Relaxed surfaces of Rb4Cs2Mn2O5 (P42/mnm)

Miller indices refer to the conventional cell with roughly a = 7.1 Å, c = 12.3 Å. A slab's termination, or an adsorbate's site, needn't be the most stable one. Unless it was free, the lattice is the bulk crystal's, which may come from another functional.

A (101) slab (8 Cs, 8 Mn, 20 O and 16 Rb atoms), relaxed in r2SCAN+U with the first 24 atoms held:
52
Lattice="7.0608 0 0 0 14.3687 0 0 0 27.7456" pbc="T T F"
O 1.507 1.221 11.714
O 2.023 8.405 11.714
Mn 2.127 3.025 12.021
Mn 1.404 10.209 12.021
Rb 3.53 6.14 12.166
Rb 0 13.324 12.166
Rb 0 6.439 12.335
Rb 3.53 13.624 12.335
Cs 5.788 2.605 12.765
Cs 4.803 9.789 12.765
O 1.507 4.22 13.406
O 2.023 11.405 13.406
O 5.038 6.924 14.339
O 5.553 14.108 14.339
Cs 1.272 1.355 14.981
Cs 2.258 8.539 14.981
Rb 3.53 4.705 15.41
Rb 0 11.889 15.41
Rb 0 5.004 15.579
Rb 3.53 12.189 15.579
Mn 4.934 0.935 15.725
Mn 5.657 8.119 15.725
O 5.553 2.739 16.032
O 5.038 9.923 16.032
Cs 0.884 4.733 8.782
Cs 2.642 11.917 8.782
O 5.879 2.998 9.187
O 4.707 10.182 9.184
Rb 0.093 0.772 9.342
Rb 3.435 7.957 9.341
Rb 3.676 1.413 9.38
Rb 6.912 8.598 9.379
Mn 4.804 4.51 9.682
Mn 5.784 11.692 9.682
O 5.543 6.263 10.01
O 5.048 13.446 10.011
O 3.1 3.9 10.503
O 0.427 11.083 10.505
O 3.957 0.061 17.241
O 6.63 7.244 17.243
O 2.013 4.881 17.736
O 1.517 12.067 17.735
Mn 1.273 6.634 18.063
Mn 2.254 13.821 18.064
Rb 3.382 2.546 18.367
Rb 6.965 3.187 18.404
Rb 0.146 9.731 18.366
Rb 3.623 10.372 18.404
O 1.177 0.962 18.562
O 2.349 8.146 18.559
Cs 4.414 6.411 18.963
Cs 6.172 13.596 18.963

A (111) slab (12 Cs, 12 Mn, 30 O and 24 Rb atoms, net moment 2 μB), relaxed in r2SCAN+U with the first 26 atoms held:
78
Lattice="9.9855 0 0 4.9927 13.4734 0 0 0 29.6446" pbc="T T F"
Cs 6.792 11.623 12.827
O 9.985 11.623 12.827
Cs 13.179 11.623 12.827
Cs 4.993 4.628 13.475
Rb 4.993 0.736 13.859
Rb 7.489 7.792 13.987
Rb 12.482 7.792 13.987
Rb 9.985 1.375 14.114
O 4.993 9.234 14.169
O 2.861 2.362 14.508
O 7.124 2.362 14.508
Mn 9.985 10.888 14.671
O 9.985 8.964 14.847
Mn 1.985 3.962 15.146
Mn 8 3.962 15.146
O 9.985 3.962 15.146
O 4.993 12.433 15.445
Mn 4.993 10.509 15.621
O 2.861 5.561 15.784
O 7.124 5.561 15.784
O 9.985 12.162 16.123
Rb 9.985 6.548 16.178
Rb 2.496 0.131 16.305
Rb 7.489 0.131 16.305
Rb 4.993 7.187 16.433
Cs 4.993 3.295 16.817
Cs 8.015 13.419 8.157
Cs 11.96 13.417 8.157
O 9.989 0.204 8.471
Rb 9.974 2.868 8.92
Cs 9.992 6.513 9.022
Rb 5.017 3.446 9.299
Rb 7.513 9.791 9.348
Rb 12.458 9.792 9.348
O 9.985 11.125 9.525
Mn 4.993 12.779 10.018
O 1.968 4.314 10.172
O 7.972 4.295 10.163
O 4.997 11.018 10.503
O 4.991 0.847 10.563
Mn 3.026 5.887 10.558
Mn 6.957 5.894 10.553
O 4.991 5.72 10.788
O 7.803 7.595 10.985
O 12.169 7.598 10.98
Mn 9.985 12.415 10.976
O 9.981 0.296 11.523
Rb 4.991 8.424 11.509
Rb 2.513 2.009 11.62
Rb 7.471 1.997 11.629
Rb 9.986 9.064 11.812
Cs 9.974 5.081 12.272
Cs 8.122 9.909 17.362
Cs 11.844 9.947 17.375
O 4.99 9.736 17.534
Cs 10.057 3.022 18.125
Rb 4.996 12.443 18.487
Rb 7.442 5.83 18.745
Rb 2.519 5.927 18.66
Rb 9.994 13 18.845
O 9.961 6.955 19.04
O 4.984 7.19 19.219
Mn 4.994 9.001 19.231
O 2.248 0.331 19.31
O 7.736 0.283 19.34
O 5.02 2.321 19.532
Mn 3.062 2.023 19.801
Mn 6.968 2.026 19.8
O 9.977 10.387 19.789
Mn 9.971 8.551 19.941
O 8.143 3.504 20.235
O 2.098 3.637 20.262
O 5.004 10.41 20.336
Rb 4.818 4.667 20.936
Rb 12.437 11.336 20.974
Rb 7.539 11.35 20.969
Cs 9.983 1.401 21.306
Rb 10.04 5.184 21.277

A (110) slab (12 Cs, 12 Mn, 30 O and 24 Rb atoms), relaxed in r2SCAN+U with the first 34 atoms held:
78
Lattice="9.9855 0 0 0 12.5142 0 0 0 31.1724" pbc="T T F"
Cs 4.993 6.257 12.997
Mn 4.993 0 13.183
O 0 1.722 13.329
O 0 10.792 13.329
Rb 2.496 3.129 13.694
Rb 7.489 3.129 13.694
Rb 2.496 9.386 13.694
Rb 7.489 9.386 13.694
O 4.993 1.722 14.058
O 4.993 10.792 14.058
Mn 0 0 14.205
Cs 0 6.257 14.391
O 0 0 16.19
Cs 3.193 0 16.19
Cs 6.792 0 16.19
Rb 0 2.784 16.19
Rb 4.993 3.473 16.19
O 2.132 4.535 16.19
O 7.854 4.535 16.19
Mn 3.007 6.257 16.19
O 4.993 6.257 16.19
Mn 6.978 6.257 16.19
O 2.132 7.979 16.19
O 7.854 7.979 16.19
Rb 4.993 9.041 16.19
Rb 0 9.73 16.19
Cs 0 6.257 17.99
Mn 0 0 18.175
O 4.993 1.722 18.322
O 4.993 10.792 18.322
Rb 2.496 3.129 18.687
Rb 7.489 3.129 18.687
Rb 2.496 9.386 18.687
Rb 7.489 9.386 18.687
Mn 9.981 0 8.348
Rb 2.577 2.967 8.554
Rb 7.403 2.966 8.559
Rb 2.577 9.548 8.554
Rb 7.403 9.548 8.559
O 4.99 1.843 8.704
O 4.99 10.671 8.704
O 0 1.708 8.961
O 0 10.806 8.961
Mn 4.996 0 9.109
Cs 4.988 6.257 9.479
O 2.849 4.548 11.043
O 7.133 4.547 11.045
O 2.849 7.967 11.043
O 7.133 7.967 11.045
Rb 0 3.499 11.109
Mn 1.934 6.257 11.101
Mn 8.048 6.257 11.102
Rb 0 9.015 11.109
O 4.996 0 11.205
Rb 4.991 2.793 11.249
Rb 4.991 9.722 11.249
Cs 1.912 0 11.297
Cs 8.073 0 11.3
O -0.001 6.257 11.522
Mn 4.99 0 19.174
O 9.983 1.641 19.24
O 9.983 10.873 19.24
Cs 4.992 6.257 19.251
O 9.984 6.257 20.884
O 2.895 4.556 21.032
O 7.09 4.556 21.032
O 2.895 7.958 21.032
O 7.09 7.958 21.032
Cs 2.051 0 21.078
O 4.982 0 21.12
Cs 7.932 0 21.066
Mn 1.989 6.257 21.085
Mn 7.995 6.257 21.085
Rb 4.992 2.777 21.286
Rb 4.992 9.737 21.286
Rb 0 3.602 21.368
Rb 0 8.912 21.368
Cs 4.992 6.257 22.756

A (211) slab (16 Cs, 16 Mn, 40 O and 32 Rb atoms), relaxed in r2SCAN+U with the first 44 atoms held:
104
Lattice="14.3687 0 0 6.9394 14.1817 0 0 0 28.1622" pbc="T T F"
Rb 11.644 6.606 11.785
Rb 7.929 13.697 11.785
Mn 6.495 3.514 11.941
Rb 4.759 6.46 11.869
Rb 15.413 13.551 11.869
O 7.69 2.004 12.094
Cs 9.544 10.025 12.426
O 14.874 2.261 12.541
O 7.184 5.273 12.55
O 13.863 8.285 12.559
O 17.838 12.364 12.55
Cs 4.824 0.521 12.675
O 6.679 8.542 13.006
Rb 9.609 4.087 13.231
Mn 7.874 7.032 13.159
Rb 5.895 11.177 13.231
Rb 2.725 3.94 13.316
Rb 13.379 11.031 13.316
O 16.862 6.818 13.402
Cs 12.009 1.012 13.529
O 9.678 7.075 13.849
Mn 15.059 7.392 13.786
O 8.16 12.32 14.313
Mn 17.149 12.003 14.376
Cs 13.259 4.201 14.633
Rb 8.174 1.273 14.847
Rb 4.46 8.364 14.847
O 15.345 12.577 14.761
Rb 1.29 1.127 14.931
Rb 11.944 8.217 14.931
Mn 9.964 12.362 15.003
O 11.16 10.853 15.156
Cs 6.075 4.692 15.488
O 10.394 2.952 15.621
O 14.369 7.031 15.612
O 18.344 11.109 15.603
O 10.654 14.122 15.612
Cs 8.294 9.37 15.736
O 3.209 3.209 16.068
Mn 4.405 1.699 16.221
Rb 16.794 5.844 16.293
Rb 13.079 12.935 16.293
Rb 9.909 5.698 16.377
Rb 20.563 12.788 16.377
Cs 12.838 0.278 8.314
Mn 17.533 8.487 8.514
Rb 15.626 12.17 8.542
Rb 4.515 4.781 8.627
Rb 12.23 4.818 8.684
Rb 8.547 11.826 8.811
O 16.131 9.53 8.974
Mn 10.295 8.871 9.125
O 10.868 7.176 9.215
O 4.36 7.333 9.263
Cs 6.088 1.125 9.403
O 8.562 9.062 9.413
O 10.986 10.538 9.366
Cs 8.108 6.264 9.527
O 14.541 3.877 9.665
O 17.462 13.872 9.679
Rb 13.536 9.481 9.9
Rb 2.319 2.205 10.139
Mn 11.602 12.301 10.086
Rb 6.125 9.461 10.249
Rb 9.865 2.226 10.291
O 6.061 12.356 10.267
O 10.319 13.715 10.275
Cs 15.54 6.288 10.488
O 13.463 12.264 10.556
Mn 18.593 12.726 10.76
O 4.72 3.44 11.102
Mn 13.692 3.169 11.278
O 11.851 3.709 11.591
Cs 16.694 9.646 11.809
Cs 15.513 9.749 16.354
O 13.418 1.505 16.571
Mn 11.576 2.044 16.885
O 6.178 1.775 17.061
Mn 13.615 6.669 17.402
O 4.377 7.132 17.604
Cs 16.667 13.107 17.674
Rb 15.403 2.987 17.872
O 7.519 5.68 17.888
O 11.777 7.04 17.894
Rb 11.714 9.935 17.912
Rb 8.581 3.008 18.023
Mn 6.237 7.094 18.076
Rb 18.672 9.915 18.261
O 10.728 1.336 18.498
O 14.745 5.524 18.484
Cs 9.73 13.131 18.636
O 9.277 10.333 18.75
Cs 4.812 4.088 18.759
O 6.853 8.857 18.795
O 13.48 12.062 18.899
O 6.971 12.219 18.947
Mn 7.544 10.524 19.037
O 16.077 9.864 19.188
Rb 9.292 7.57 19.35
Rb 6.383 0.432 19.535
Rb 13.038 0.396 19.479
Rb 16.582 7.225 19.619
Mn 14.675 10.908 19.648
Cs 12.429 4.937 19.849

A (111) slab (24 Cs, 24 Mn, 60 O and 48 Rb atoms), relaxed in r2SCAN+U with the first 58 atoms held:
156
Lattice="14.3687 0 0 -6.9394 18.7266 0 0 0 30.2919" pbc="T T F"
Cs 12.009 1.044 12.827
O 10.899 4.039 12.827
Cs 9.789 7.033 12.827
Cs 8.539 10.408 12.827
O 7.429 13.402 12.827
Cs 6.32 16.396 12.827
Cs 2.605 6.29 13.475
Cs -0.865 15.653 13.475
Rb -1.045 4.937 13.859
Rb -4.514 14.301 13.859
Rb 8.174 0.367 13.987
Rb 6.439 5.048 13.987
Rb 4.705 9.73 13.987
Rb 2.97 14.412 13.987
Rb 1.29 0.478 14.114
Rb -2.18 9.841 14.114
O 6.924 7.89 14.169
O 3.454 17.254 14.169
O 1.221 3.504 14.508
O -0.261 7.501 14.508
O -2.249 12.867 14.508
O -3.73 16.865 14.508
Mn 10.209 3.783 14.671
Mn 6.74 13.146 14.671
O 8.405 3.115 14.847
O 4.936 12.478 14.847
O 3.715 1.377 15.146
Mn 3.025 3.238 15.146
Mn 0.935 8.878 15.146
O 0.245 10.74 15.146
Mn -0.445 12.601 15.146
Mn -2.535 18.242 15.146
O 9.923 9.002 15.445
O 6.453 18.365 15.445
Mn 8.119 8.333 15.621
Mn 4.65 17.696 15.621
O 4.22 4.615 15.784
O 2.739 8.613 15.784
O 0.751 13.978 15.784
O -0.731 17.976 15.784
O 11.405 4.226 16.123
O 7.935 13.589 16.123
Rb 6.14 2.275 16.178
Rb 2.67 11.638 16.178
Rb -0.745 2.386 16.305
Rb -2.48 7.068 16.305
Rb -4.215 11.75 16.305
Rb -5.949 16.431 16.305
Rb 5.004 7.179 16.433
Rb 1.535 16.542 16.433
Cs 1.355 5.826 16.817
Cs -2.115 15.19 16.817
Cs 9.789 1.709 17.465
Cs 8.539 5.083 17.465
O 7.429 8.078 17.465
Cs 6.32 11.072 17.465
Cs 5.069 14.447 17.465
O 3.96 17.441 17.465
Cs 9.224 13.336 8.026
Cs 12.928 3.672 8.095
Rb 2.596 0.978 8.992
O -0.142 1.364 8.966
Cs 6.168 2.297 9.025
Cs 2.696 11.624 9.018
Rb -0.814 10.276 9.066
Rb 10.161 1.007 9.328
Rb 8.611 5.756 9.271
Rb 6.706 10.35 9.299
Rb 1.429 5.966 9.408
Rb 5.072 15.124 9.35
Rb -2.01 15.334 9.371
O 10.465 3.663 9.629
O 6.992 13.113 9.588
Mn 13.701 0.051 10.055
O 3.505 3.28 10.102
O 1.336 8.906 10.082
Mn 10.291 9.192 10.138
O 0.043 12.668 10.084
O -2.187 18.224 10.101
O 8.614 8.473 10.328
O 5.238 17.811 10.389
Mn 4.531 4.872 10.512
Mn 3.185 8.552 10.535
Mn 1.078 14.246 10.512
Mn -0.326 17.921 10.536
O -4.384 14.298 10.66
O -0.887 4.942 10.785
O 3.654 6.63 10.785
O 0.182 16 10.788
O 6.444 4.71 10.883
O 2.981 14.103 10.918
O 7.931 0.541 10.977
Mn 11.66 4.33 11.003
O 4.479 9.918 10.991
Mn 8.183 13.679 11.028
O -2.658 9.676 11.199
Rb 0.976 2.966 11.422
Rb 6.228 7.563 11.458
Rb 2.748 16.955 11.478
O -6.516 18.714 11.482
Rb -0.705 7.65 11.597
Rb -2.38 12.472 11.554
Rb -4.229 17.005 11.592
Rb 8.521 3.127 11.773
Rb 5.043 12.486 11.774
Cs 4.728 1.691 12.233
Cs 1.233 11.028 12.222
Cs 2.744 0.96 18.053
Cs -0.699 10.31 18.073
Rb 9.822 8.938 18.523
Rb 6.374 18.297 18.515
Rb 2.98 9.019 18.691
Rb 1.105 13.764 18.742
Rb -0.444 18.404 18.702
O 7.104 2.463 18.819
Rb 12.132 4.436 18.813
Rb 8.681 13.818 18.835
Rb 4.759 4.372 18.864
O 3.147 11.829 19.093
O -2.448 7.33 19.318
Mn 6.659 7.807 19.289
O -5.86 16.748 19.298
Mn 3.211 17.159 19.264
O -0.526 2.126 19.387
O -4.018 11.508 19.392
O 0.318 5.394 19.506
O 4.878 7.082 19.499
O -3.114 14.778 19.505
O 1.441 16.455 19.639
Mn -3.987 16.561 19.747
Mn 0.816 3.493 19.776
Mn -0.574 7.161 19.766
Mn -2.665 12.859 19.783
O 9.691 3.465 19.903
O 6.274 12.949 19.959
O 2.634 2.967 20.189
Mn 7.905 3.223 20.238
O 0.616 8.625 20.192
O -0.853 12.327 20.209
Mn 4.536 12.391 20.155
O -2.791 18.016 20.205
O 7.995 8.088 20.665
O 4.49 17.496 20.701
Rb 11.579 1.545 20.944
Rb 2.453 6.342 20.868
Rb -1.032 15.702 20.936
Rb 9.94 6.244 20.967
Rb 8.039 10.883 21.019
Rb 6.517 15.611 20.99
Rb 1.346 11.065 21.222
Cs 1.308 0.464 21.273
Rb 4.839 1.82 21.291
O 6.659 3.9 21.323
Cs -2.233 9.826 21.269
Cs 6.12 6.489 22.197
Cs 2.655 16.205 22.264
